Relaxed crystal structures

CaClF (P4/nmm), relaxed in PBE:
{"group": "P4/nmm", "origin": 2, "cell": {"a": 3.907, "c": 6.961}, "sites": [["Ca", "2c", 0.25, 0.25, 0.1929], ["Cl", "2c", 0.25, 0.25, 0.6459], ["F", "2a", 0.75, 0.25, 0]]}

CaBeF4 (I41/a), relaxed in PBE:
{"group": "I4_1/a", "origin": 2, "cell": {"a": 4.897, "c": 11.323}, "sites": [["Ca", "4b", 0, 0.25, 0.625], ["Be", "4a", 0, 0.25, 0.125], ["F", "16f", 0.1259, 0.005, 0.198]]}

CaHfF6 (Fm-3m), relaxed in PBE:
{"group": "Fm-3m", "cell": {"a": 8.589}, "sites": [["Ca", "4a", 0, 0, 0], ["Hf", "4b", 0.5, 0.5, 0.5], ["F", "24e", 0.2649, 0, 0]]}

CaBe2F6 (C2/c), relaxed in PBE:
{"group": "C2/c", "cell": {"a": 10.11, "b": 9.768, "c": 5.258, "beta": 107.81}, "sites": [["Ca", "4e", 0, 0.868, 0.25], ["Be", "8f", 0.2947, 0.074, 0.2727], ["F", "8f", 0.1292, 0.0612, 0.1681], ["F", "8f", 0.3448, 0.2226, 0.3008], ["F", "8f", 0.3467, 0.0025, 0.0488]]}

CaBeF4 (Cmcm), relaxed in PBE:
{"group": "Cmcm", "cell": {"a": 6.96, "b": 6.132, "c": 7.032}, "sites": [["Ca", "4c", 0, 0.6374, 0.25], ["Be", "4c", 0, 0.141, 0.25], ["F", "8g", 0.1794, 0.9899, 0.25], ["F", "8f", 0, 0.2961, 0.0728]]}

Ca(BF4)F (C2/c), relaxed in PBE:
{"group": "C2/c", "cell": {"a": 8.091, "b": 8.19, "c": 8.245, "beta": 120.22}, "sites": [["Ca", "4b", 0, 0.5, 0], ["B", "4e", 0, 0.1322, 0.25], ["F", "4e", 0, 0.5778, 0.25], ["F", "8f", 0.1643, 0.033, 0.3418], ["F", "8f", 0.0123, 0.232, 0.116]]}

LiCaF3 (R-3c), relaxed in PBE:
{"group": "R-3c", "cell": {"a": 5.542, "c": 15.912}, "sites": [["Li", "6a", 0, 0, 0.25], ["Ca", "6b", 0, 0, 0], ["F", "18e", 0.3291, 0, 0.25]]}

LiMgF3 (R3c), relaxed in PBE:
{"group": "R3c", "cell": {"a": 5.092, "c": 13.891}, "sites": [["Li", "6a", 0, 0, 0.283], ["Mg", "6a", 0, 0, -0.0072], ["F", "18b", 0.3646, 0.0182, 0.2325]]}
